Relaxed structures: P6/mmm LaGa2(0001) on Fm-3m BaF2(111)

7 cells of LaGa2(0001) on 7 of BaF2(111), with [5-1-40] along [2-31]; the film is strained by +1.6% and +1.6% in the plane and −1.8% along its normal. The learned potential PET-MAD placed the film on the substrate, for up to three pairs of terminations. DFT then relaxed up to 6 Å on each side of the interface, with the rest of the substrate held and the rest of the film rigid, and the same atoms of each slab alone.

The interface (42 Ba, 84 F, 42 Ga and 21 La atoms), relaxed in r2SCAN+rVV10:
189
Lattice="-2.1762 11.3079 0 -8.7048 -7.5386 0 0 0 46.08" pbc="T T F"
F -6.528 -3.771 6.85
F -8.704 -0.002 6.85
F -4.352 -0.002 6.85
F -6.528 3.768 6.85
F -2.176 3.768 6.85
F -4.352 7.537 6.85
F -2.176 11.306 6.85
Ba -8.708 -2.518 7.675
Ba -4.355 -2.518 7.675
Ba -6.532 1.251 7.675
Ba -2.179 1.251 7.675
Ba -8.708 5.02 7.675
Ba -4.355 5.02 7.675
Ba -2.179 8.79 7.675
F -8.706 -5.029 8.582
F -6.529 -1.26 8.582
F -2.177 -1.26 8.582
F -8.706 2.509 8.582
F -4.353 2.509 8.582
F -6.529 6.278 8.582
F -2.177 6.278 8.582
F -8.704 -2.511 10.319
F -4.352 -2.511 10.319
F -6.528 1.258 10.319
F -2.175 1.258 10.319
F -8.704 5.028 10.319
F -4.352 5.028 10.319
F -2.175 8.797 10.319
Ba -8.709 -5.026 11.229
Ba -6.533 -1.257 11.229
Ba -2.181 -1.257 11.229
Ba -8.709 2.512 11.229
Ba -4.357 2.512 11.229
Ba -6.533 6.282 11.229
Ba -2.181 6.282 11.229
F -6.529 -3.769 12.13
F -8.705 0 12.13
F -4.352 0 12.13
F 0 0 12.13
F -6.529 3.769 12.13
F -2.176 3.769 12.13
F -4.352 7.539 12.13
F -8.705 -5.026 13.907
F -6.529 -1.256 13.907
F -2.176 -1.256 13.907
F -8.705 2.513 13.907
F -4.352 2.513 13.907
F -6.529 6.282 13.907
F -2.176 6.282 13.907
Ba -6.529 -3.769 14.795
Ba -8.705 0 14.795
Ba -4.352 0 14.795
Ba 0 0 14.795
Ba -6.529 3.769 14.795
Ba -2.176 3.769 14.795
Ba -4.352 7.539 14.795
F -8.705 -2.513 15.684
F -4.352 -2.513 15.684
F -6.529 1.256 15.684
F -2.176 1.256 15.684
F -8.705 5.026 15.684
F -4.352 5.026 15.684
F -2.176 8.795 15.684
F -6.529 -3.769 17.46
F -8.705 0 17.46
F -4.352 0 17.46
F 0 0 17.46
F -6.529 3.769 17.46
F -2.176 3.769 17.46
F -4.352 7.539 17.46
Ba -8.705 -2.513 18.349
Ba -4.352 -2.513 18.349
Ba -6.529 1.256 18.349
Ba -2.176 1.256 18.349
Ba -8.705 5.026 18.349
Ba -4.352 5.026 18.349
Ba -2.176 8.795 18.349
F -8.705 -5.026 19.237
F -6.529 -1.256 19.237
F -2.176 -1.256 19.237
F -8.705 2.513 19.237
F -4.352 2.513 19.237
F -6.529 6.282 19.237
F -2.176 6.282 19.237
F -8.705 -2.513 21.014
F -4.352 -2.513 21.014
F -6.529 1.256 21.014
F -2.176 1.256 21.014
F -8.705 5.026 21.014
F -4.352 5.026 21.014
F -2.176 8.795 21.014
Ba -2.166 -1.268 21.849
Ba -8.728 -5.038 21.906
Ba -6.502 -1.272 21.917
Ba -8.7 2.515 21.913
Ba -4.343 2.499 21.934
Ba -6.525 6.259 21.929
Ba -2.183 6.298 21.915
F -6.547 -3.802 22.826
F -8.66 -0.016 22.806
F -10.856 3.761 22.825
F -2.196 3.801 22.826
F -4.389 7.51 22.831
F -4.335 -0.007 22.86
F -6.5 3.74 22.857
F -2.126 -1.298 24.372
F -8.775 -5.069 24.542
F -6.343 -1.375 24.609
F -4.276 2.431 24.63
F -8.678 2.461 24.566
F -6.6 6.203 24.623
F -2.202 6.425 24.558
Ba -6.652 -3.923 25.434
Ba -8.553 -0.034 25.431
Ba -4.184 -0.125 25.52
Ba -6.502 3.655 25.536
Ba -2.209 3.933 25.497
Ba -4.452 7.613 25.528
Ba -2.242 11.236 25.524
F -8.673 -2.474 26.307
F -4.51 5.144 26.462
F -6.262 1.064 26.571
F -8.73 4.755 26.601
F -1.635 1.661 26.73
F -4.708 -2.841 26.779
F -2.232 -1.266 26.884
La -5.419 1.051 29.02
La -8.666 3.579 29.023
La -4.472 5.143 28.968
La -5.614 -3.317 29.088
La -9.393 -0.74 29.13
La -1.299 2.403 29.056
La -3.825 9.465 29.102
Ga -7.358 -5.392 30.969
Ga -6.774 -1.093 31.013
Ga -8.306 -3.086 31.073
Ga -4.264 -1.432 31.144
Ga -0.228 0.177 31.128
Ga -2.75 0.516 31.058
Ga -7.711 1.25 31.123
Ga -6.16 3.229 31.12
Ga -2.088 4.782 31.11
Ga -7.05 5.567 31.079
Ga -5.468 7.513 31.06
Ga -10.17 1.589 31.165
Ga -3.687 2.845 31.173
Ga -3 7.126 31.228
La -5.827 -3.436 33.347
La -4.589 5.175 33.349
La -9.23 -0.75 33.372
La -5.211 0.865 33.36
La -1.157 2.48 33.352
La -8.627 3.574 33.356
La -3.962 9.494 33.373
Ga -7.378 -5.416 35.506
Ga -8.31 -3.083 35.506
Ga -4.269 -1.467 35.506
Ga -6.756 -1.108 35.506
Ga -0.227 0.148 35.506
Ga -2.714 0.507 35.506
Ga -7.689 1.225 35.506
Ga -10.176 1.584 35.506
Ga -3.647 2.84 35.506
Ga -6.134 3.199 35.506
Ga -2.093 4.815 35.506
Ga -7.067 5.533 35.506
Ga -3.025 7.148 35.506
Ga -5.512 7.507 35.506
La -5.818 -3.44 37.658
La -9.237 -0.748 37.658
La -5.196 0.867 37.658
La -1.154 2.483 37.658
La -8.616 3.56 37.658
La -4.574 5.175 37.658
La -3.952 9.483 37.658
Ga -7.378 -5.423 39.469
Ga -8.309 -3.089 39.468
Ga -4.267 -1.474 39.468
Ga -6.756 -1.115 39.469
Ga -0.226 0.141 39.468
Ga -2.714 0.501 39.469
Ga -7.687 1.218 39.468
Ga -10.176 1.578 39.469
Ga -3.646 2.834 39.468
Ga -6.134 3.193 39.469
Ga -2.092 4.808 39.469
Ga -7.065 5.526 39.468
Ga -3.024 7.142 39.468
Ga -5.512 7.501 39.469

The strained slab of P6/mmm LaGa2(0001) alone (42 Ga and 21 La atoms), relaxed in r2SCAN+rVV10:
63
Lattice="-2.1762 11.3079 0 -8.7048 -7.5386 0 0 0 24" pbc="T T F"
La -5.719 -3.634 6.792
La -9.139 -0.946 6.792
La -5.095 0.671 6.792
La -1.056 2.287 6.791
La -8.519 3.363 6.791
La -4.472 4.978 6.792
La -3.853 9.287 6.791
Ga -7.275 -5.614 8.643
Ga -6.654 -1.306 8.641
Ga -2.611 0.308 8.642
Ga -10.073 1.385 8.643
Ga -6.033 3.001 8.641
Ga -1.99 4.616 8.643
Ga -5.41 7.308 8.643
Ga -8.205 -3.273 8.839
Ga -4.164 -1.659 8.838
Ga -0.121 -0.043 8.839
Ga -7.584 1.035 8.841
Ga -3.543 2.649 8.837
Ga -6.962 5.342 8.838
Ga -2.921 6.957 8.838
La -5.723 -3.639 11.014
La -9.143 -0.947 11.014
La -5.101 0.669 11.014
La -1.06 2.285 11.013
La -8.521 3.361 11.014
La -4.479 4.977 11.014
La -3.858 9.284 11.014
Ga -7.277 -5.614 13.155
Ga -8.21 -3.28 13.155
Ga -4.168 -1.665 13.155
Ga -6.655 -1.306 13.155
Ga -0.127 -0.05 13.155
Ga -2.614 0.309 13.155
Ga -7.588 1.027 13.155
Ga -10.075 1.386 13.155
Ga -3.547 2.643 13.155
Ga -6.034 3.002 13.155
Ga -1.992 4.617 13.155
Ga -6.966 5.335 13.155
Ga -2.925 6.951 13.155
Ga -5.412 7.31 13.155
La -5.717 -3.638 15.306
La -9.137 -0.945 15.306
La -5.095 0.67 15.306
La -1.054 2.285 15.306
La -8.515 3.362 15.306
La -4.474 4.978 15.306
La -3.852 9.285 15.306
Ga -7.277 -5.62 17.117
Ga -8.209 -3.287 17.117
Ga -4.167 -1.671 17.117
Ga -6.655 -1.312 17.117
Ga -0.126 -0.056 17.117
Ga -2.614 0.303 17.117
Ga -7.587 1.021 17.117
Ga -10.075 1.38 17.117
Ga -3.545 2.636 17.117
Ga -6.034 2.996 17.117
Ga -1.992 4.611 17.117
Ga -6.965 5.329 17.117
Ga -2.923 6.944 17.117
Ga -5.412 7.303 17.117

The interface (42 Ba, 84 F, 42 Ga and 21 La atoms), relaxed in r2SCAN+rVV10:
189
Lattice="-2.1762 11.3079 0 -8.7048 -7.5386 0 0 0 46.08" pbc="T T F"
F -6.528 -3.771 6.875
F -8.704 -0.002 6.875
F -4.352 -0.002 6.875
F -6.528 3.768 6.875
F -2.176 3.768 6.875
F -4.352 7.537 6.875
F -2.176 11.306 6.875
Ba -8.708 -2.518 7.7
Ba -4.355 -2.518 7.7
Ba -6.532 1.251 7.7
Ba -2.179 1.251 7.7
Ba -8.708 5.02 7.7
Ba -4.355 5.02 7.7
Ba -2.179 8.79 7.7
F -8.706 -5.029 8.607
F -6.529 -1.26 8.607
F -2.177 -1.26 8.607
F -8.706 2.509 8.607
F -4.353 2.509 8.607
F -6.529 6.278 8.607
F -2.177 6.278 8.607
F -8.704 -2.511 10.344
F -4.352 -2.511 10.344
F -6.528 1.258 10.344
F -2.175 1.258 10.344
F -8.704 5.028 10.344
F -4.352 5.028 10.344
F -2.175 8.797 10.344
Ba -8.709 -5.026 11.253
Ba -6.533 -1.257 11.253
Ba -2.181 -1.257 11.253
Ba -8.709 2.512 11.253
Ba -4.357 2.512 11.253
Ba -6.533 6.282 11.253
Ba -2.181 6.282 11.253
F -6.529 -3.769 12.155
F -8.705 0 12.155
F -4.352 0 12.155
F 0 0 12.155
F -6.529 3.769 12.155
F -2.176 3.769 12.155
F -4.352 7.539 12.155
F -8.705 -5.026 13.931
F -6.529 -1.256 13.931
F -2.176 -1.256 13.931
F -8.705 2.513 13.931
F -4.352 2.513 13.931
F -6.529 6.282 13.931
F -2.176 6.282 13.931
Ba -6.529 -3.769 14.82
Ba -8.705 0 14.82
Ba -4.352 0 14.82
Ba 0 0 14.82
Ba -6.529 3.769 14.82
Ba -2.176 3.769 14.82
Ba -4.352 7.539 14.82
F -8.705 -2.513 15.708
F -4.352 -2.513 15.708
F -6.529 1.256 15.708
F -2.176 1.256 15.708
F -8.705 5.026 15.708
F -4.352 5.026 15.708
F -2.176 8.795 15.708
F -6.529 -3.769 17.485
F -8.705 0 17.485
F -4.352 0 17.485
F 0 0 17.485
F -6.529 3.769 17.485
F -2.176 3.769 17.485
F -4.352 7.539 17.485
Ba -8.705 -2.513 18.373
Ba -4.352 -2.513 18.373
Ba -6.529 1.256 18.373
Ba -2.176 1.256 18.373
Ba -8.705 5.026 18.373
Ba -4.352 5.026 18.373
Ba -2.176 8.795 18.373
F -8.705 -5.026 19.262
F -6.529 -1.256 19.262
F -2.176 -1.256 19.262
F -8.705 2.513 19.262
F -4.352 2.513 19.262
F -6.529 6.282 19.262
F -2.176 6.282 19.262
F -8.705 -2.513 21.039
F -4.352 -2.513 21.039
F -6.529 1.256 21.039
F -2.176 1.256 21.039
F -8.705 5.026 21.039
F -4.352 5.026 21.039
F -2.176 8.795 21.039
Ba -8.697 -5.032 21.929
Ba -6.528 -1.252 21.947
Ba -2.17 -1.244 21.945
Ba -4.365 2.497 21.92
Ba -6.532 6.275 21.942
Ba -2.171 6.292 21.914
Ba -8.702 2.512 21.952
F -6.543 -3.756 22.839
F -6.518 3.747 22.846
F -2.186 3.753 22.787
F -4.356 7.551 22.82
F -8.697 0.015 22.852
F -4.36 -0.014 22.861
F -10.849 3.779 22.869
F -2.086 6.246 24.538
F -8.691 -5.032 24.602
F -6.59 -1.233 24.63
F -2.138 -1.086 24.594
F -4.381 2.418 24.587
F -8.633 2.535 24.649
F -6.641 6.208 24.569
Ba -2.259 3.8 25.388
Ba -4.347 7.559 25.446
Ba -6.516 -3.749 25.487
Ba -8.749 -0.014 25.529
Ba -4.299 -0.028 25.544
Ba -6.487 3.729 25.523
Ba -10.839 3.786 25.546
F -4.38 5.057 25.913
F -2.179 8.824 25.891
F -4.35 -2.515 25.976
F -8.844 -2.726 26.568
F -6.486 1.072 26.578
F -2.137 1.46 26.556
F -8.525 5.104 26.603
Ga -9.246 -3.235 28.579
Ga -6.274 0.697 28.65
Ga -2.158 2.17 28.597
Ga -8.128 5.281 28.667
Ga -5.284 -1.696 28.897
Ga -4.642 2.642 28.897
Ga -5.573 4.944 28.903
Ga -1.582 6.607 28.943
Ga -2.801 -2.068 28.956
Ga -8.763 1.016 29.04
Ga -4.024 6.92 28.994
Ga -6.807 -3.657 29.059
Ga -1.241 -0.144 29.071
Ga -9.672 3.311 29.075
La -8.423 -5.601 30.722
La -7.779 -1.314 30.75
La -3.776 0.31 30.719
La -7.13 2.973 30.749
La -3.052 4.557 30.714
La -6.523 7.25 30.764
La -2.519 8.865 30.888
Ga -6.846 -3.67 33.034
Ga -9.333 -3.311 33.034
Ga -2.804 -2.054 33.034
Ga -5.291 -1.695 33.034
Ga -1.25 -0.08 33.034
Ga -6.224 0.638 33.034
Ga -8.711 0.997 33.034
Ga -2.183 2.253 33.034
Ga -4.67 2.612 33.034
Ga -9.644 3.33 33.034
Ga -5.602 4.946 33.034
Ga -8.089 5.305 33.034
Ga -1.561 6.561 33.034
Ga -4.048 6.92 33.034
La -8.394 -5.643 35.127
La -7.772 -1.335 35.127
La -3.73 0.28 35.127
La -7.15 2.972 35.127
La -3.108 4.588 35.127
La -6.528 7.28 35.127
La -2.487 8.896 35.127
Ga -6.847 -3.673 37.443
Ga -9.332 -3.315 37.407
Ga -2.805 -2.058 37.443
Ga -5.291 -1.699 37.407
Ga -1.25 -0.084 37.407
Ga -6.225 0.634 37.443
Ga -8.711 0.993 37.407
Ga -2.183 2.25 37.443
Ga -4.669 2.609 37.407
Ga -9.645 3.327 37.443
Ga -5.603 4.942 37.443
Ga -8.089 5.301 37.407
Ga -1.562 6.558 37.443
Ga -4.047 6.916 37.407
La -8.4 -5.642 39.288
La -7.778 -1.335 39.288
La -3.737 0.281 39.288
La -7.157 2.973 39.288
La -3.115 4.589 39.288
La -6.535 7.281 39.288
La -2.493 8.896 39.288

The strained slab of P6/mmm LaGa2(0001) alone (42 Ga and 21 La atoms), relaxed in r2SCAN+rVV10:
63
Lattice="-2.1762 11.3079 0 -8.7048 -7.5386 0 0 0 24" pbc="T T F"
Ga -6.829 -3.668 6.749
Ga -2.787 -2.052 6.749
Ga -6.207 0.64 6.749
Ga -2.165 2.255 6.749
Ga -9.627 3.332 6.749
Ga -5.585 4.948 6.749
Ga -1.543 6.563 6.749
Ga -9.311 -3.31 6.75
Ga -5.269 -1.695 6.75
Ga -1.228 -0.079 6.75
Ga -8.689 0.997 6.75
Ga -4.648 2.613 6.75
Ga -8.068 5.305 6.75
Ga -4.026 6.921 6.75
La -8.38 -5.643 8.595
La -7.759 -1.335 8.595
La -3.717 0.281 8.595
La -7.137 2.973 8.595
La -3.095 4.589 8.595
La -6.515 7.281 8.595
La -2.474 8.896 8.595
Ga -6.828 -3.668 10.871
Ga -9.315 -3.309 10.871
Ga -2.786 -2.053 10.871
Ga -5.273 -1.694 10.871
Ga -1.232 -0.078 10.871
Ga -6.206 0.64 10.871
Ga -8.693 0.999 10.871
Ga -2.164 2.255 10.871
Ga -4.651 2.614 10.871
Ga -9.626 3.332 10.871
Ga -5.584 4.947 10.871
Ga -8.071 5.306 10.871
Ga -1.542 6.563 10.871
Ga -4.03 6.922 10.871
La -8.375 -5.641 12.964
La -7.754 -1.334 12.964
La -3.712 0.282 12.964
La -7.132 2.974 12.964
La -3.09 4.589 12.964
La -6.51 7.282 12.964
La -2.469 8.897 12.964
Ga -9.314 -3.313 15.245
Ga -5.273 -1.698 15.245
Ga -1.231 -0.082 15.245
Ga -8.693 0.995 15.245
Ga -4.651 2.61 15.245
Ga -8.071 5.303 15.245
Ga -4.029 6.918 15.245
Ga -6.828 -3.672 15.28
Ga -2.787 -2.056 15.28
Ga -6.207 0.636 15.28
Ga -2.165 2.251 15.28
Ga -9.626 3.328 15.28
Ga -5.585 4.944 15.28
Ga -1.543 6.559 15.28
La -8.382 -5.641 17.125
La -7.76 -1.333 17.125
La -3.719 0.283 17.125
La -7.138 2.975 17.125
La -3.097 4.59 17.125
La -6.517 7.283 17.125
La -2.475 8.898 17.125
